Relaxed surfaces of NaLaTe2 (R-3m)

Miller indices refer to the conventional cell with roughly a = 4.5 Å, c = 23.0 Å. A slab's termination, or an adsorbate's site, needn't be the most stable one. Unless it was free, the lattice is the bulk crystal's, which may come from another functional.

A (2 1 -3 10) slab (9 La, 9 Na and 18 Te atoms), relaxed in r2SCAN+rVV10:
36
Lattice="9.118 0 0 -2.3382 11.9905 0 0 0 26.8476" pbc="T T F"
Te 4.528 1.191 7.768
La 2.484 3.291 8.593
Na 6.654 3.337 8.588
Te 0.057 5.298 8.827
Te 4.508 5.532 9.148
La 2.079 7.56 9.837
Na 6.929 7.53 9.859
Te -0.033 9.786 10.244
Te 4.465 9.68 10.285
La 2.237 11.969 10.671
Na 6.808 11.825 10.992
Te 2.326 2.237 11.501
Te 6.866 2.209 11.54
Na -0.011 4.459 12.058
La 4.625 4.455 12.242
Te 2.298 6.643 12.809
Te 6.82 6.628 12.94
Na 0 8.89 13.424
La 4.559 8.89 13.424
Te 2.298 11.152 13.907
Te 6.82 11.137 14.038
La 6.831 1.335 14.606
Na 2.349 1.331 14.789
Te 0.012 3.553 15.347
Te 4.59 3.581 15.307
Na 2.31 5.956 15.856
La 6.881 5.812 16.176
Te 0.033 7.995 16.603
Te 4.653 8.101 16.562
La 7.039 10.221 17.011
Na 2.189 10.25 16.989
Te 6.949 0.258 17.699
Te 2.281 0.492 18.02
La -0.146 2.5 18.255
Na 4.802 2.454 18.26
Te 6.928 4.599 19.079

A (31-45) slab (20 La, 20 Na and 40 Te atoms), relaxed in r2SCAN+rVV10:
80
Lattice="15.7249 0 0 -3.7951 16.1435 0 0 0 26.3996" pbc="T T F"
Te 5.569 12.933 7.907
Te -2.204 13.006 7.924
Na -3.431 15.758 8.142
Te 0.086 7.336 8.603
Te 7.973 7.326 8.594
La -0.983 10.234 8.623
La 6.891 10.249 8.586
Te 2.718 1.317 9.02
Te 10.549 1.39 9.031
Na 9.353 4.431 9.105
Na 1.5 4.461 9.143
La 0.055 14.521 9.547
La 7.653 14.571 9.491
Te 1.466 11.589 9.831
Te 9.307 11.692 9.79
Na 2.685 8.429 10.045
Na 10.503 8.491 10.06
Te 4.082 5.563 10.257
Te 11.904 5.631 10.293
La 5.124 2.636 10.628
La 12.888 2.69 10.622
Te 10.487 15.848 10.631
Te 2.699 15.843 10.725
Na 4.159 12.879 10.811
Na 12.011 12.861 10.883
Te 5.392 9.855 11.292
Te 13.261 9.879 11.324
La -1.206 6.848 11.487
La 6.675 6.851 11.458
Te -0.06 3.874 11.827
Te 7.817 3.884 11.859
Na 1.331 1.001 11.983
Na 9.186 1.019 11.976
Te -1.158 14.147 12.421
Te 6.661 14.168 12.45
La 7.962 11.21 12.709
La 0.136 11.195 12.766
Te 1.436 8.263 12.901
Te 9.289 8.282 12.925
Na 2.723 5.243 13.18
Na 10.563 5.277 13.22
Te 3.997 2.237 13.474
Te 11.85 2.256 13.499
La 9.355 15.468 13.634
La 1.528 15.453 13.69
Te 2.829 12.495 13.95
Te 10.648 12.516 13.979
Na 4.099 9.501 14.424
Na 11.954 9.518 14.416
Te 5.469 6.635 14.541
Te 13.345 6.645 14.573
La 6.61 3.669 14.941
La 14.492 3.671 14.913
Te 0.024 0.64 15.076
Te 7.894 0.665 15.108
Na -2.52 13.802 15.516
Na 5.332 13.784 15.589
Te 6.792 10.82 15.675
La 0.398 7.83 15.777
La 8.161 7.883 15.771
Te -0.996 10.815 15.769
Te 1.381 4.888 16.107
Te 9.204 4.957 16.143
Na 2.782 2.029 16.34
Na 10.601 2.091 16.355
Te 0.184 14.971 16.609
Te 8.025 15.074 16.569
La 1.837 12.092 16.908
La 9.435 12.142 16.853
Na 3.932 6.088 17.295
Na 11.786 6.058 17.256
Te 2.737 9.129 17.368
Te 10.568 9.202 17.38
La 6.395 0.271 17.813
La 14.268 0.286 17.776
Te 5.313 3.193 17.806
Te 13.2 3.183 17.797
Na 12.922 10.905 18.258
Te 3.922 13.73 18.493
Te 11.695 13.657 18.476

A (11-26) slab (7 La, 7 Na and 14 Te atoms), relaxed in r2SCAN+rVV10:
28
Lattice="7.9975 0 0 2.6658 8.7196 0 0 0 29.3162" pbc="T T F"
Te 5.565 5.337 7.839
La 8.082 6.672 8.908
Na 6.783 2.675 8.98
Te 10.575 8.461 9.564
Te 1.435 4.07 9.82
La 4.068 5.767 10.565
Na 2.471 1.272 10.853
Te 6.712 7.291 11.651
Te 5.324 2.972 11.751
Na 6.703 0.135 12.605
La 8.03 4.503 12.723
Te 2.703 6.052 13.604
Te 1.32 1.733 13.722
La 3.999 3.299 14.658
Na 5.332 7.659 14.658
Te 6.677 4.866 15.595
Te 5.294 0.546 15.712
La 7.965 2.095 16.593
Na 9.292 6.463 16.711
Te 2.674 3.627 17.566
Te 3.951 8.027 17.665
Na 5.526 5.326 18.463
La 3.93 0.831 18.751
Te 6.563 2.529 19.496
Te 8.086 6.857 19.752
Na 1.215 3.924 20.336
La 10.579 8.646 20.408
Te 2.432 1.261 21.477

A (11-29) slab (14 La, 14 Na and 28 Te atoms), relaxed in r2SCAN+rVV10 with the first 22 atoms held:
56
Lattice="10.2205 0 0 2.086 15.8583 0 0 0 27.4365" pbc="T T F"
Te 2.889 6.342 11.633
Te 3.932 14.271 11.633
Na 10.011 5.405 12.033
Na 11.054 13.334 12.033
Te 6.912 4.468 12.433
Te 7.955 12.398 12.433
La 3.858 3.526 12.876
La 4.901 11.455 12.876
Te 0.803 2.583 13.318
Te 1.846 10.512 13.318
Na 7.925 1.646 13.718
Na 8.968 9.576 13.718
Te 4.826 0.71 14.118
Te 5.869 8.639 14.118
La 2.815 7.696 14.561
La 3.858 15.625 14.561
Te 9.981 6.753 15.003
Te 11.024 14.683 15.003
Na 6.882 5.817 15.403
Na 7.925 13.746 15.403
Te 3.783 4.88 15.804
Te 4.826 12.809 15.804
Te 9.22 1.844 7.669
La 10.081 14.898 8.172
Te 6.146 5.793 8.288
Te 7.148 13.831 8.263
Na 3.316 4.972 8.839
Na 4.085 12.789 8.846
Te 11.18 12.109 8.929
La 6.946 3.099 9.509
La 8.194 11.051 9.652
Te 3.908 2.137 9.914
Te 5.104 10.124 9.933
Na 0.748 1.237 10.344
Na 1.892 9.301 10.413
Te 9.096 8.266 10.712
Te 7.848 0.235 11.012
La 6.09 7.267 11.03
La 6.925 15.212 11.186
La 1.833 11.868 16.25
La 0.582 3.955 16.407
Te 9.045 10.987 16.424
Te 7.797 2.955 16.725
Na 4.781 1.92 17.023
Na 5.925 9.985 17.092
Te 1.568 1.098 17.503
Te 2.765 9.085 17.522
La 8.699 0.171 17.784
La 9.947 8.123 17.928
Te 7.799 14.971 18.507
Na 3.357 6.249 18.598
Na 4.673 14.291 18.59
Te 10.747 5.429 19.148
Te 11.831 13.249 19.173
La 8.898 12.182 19.265
Te 7.673 9.378 19.768
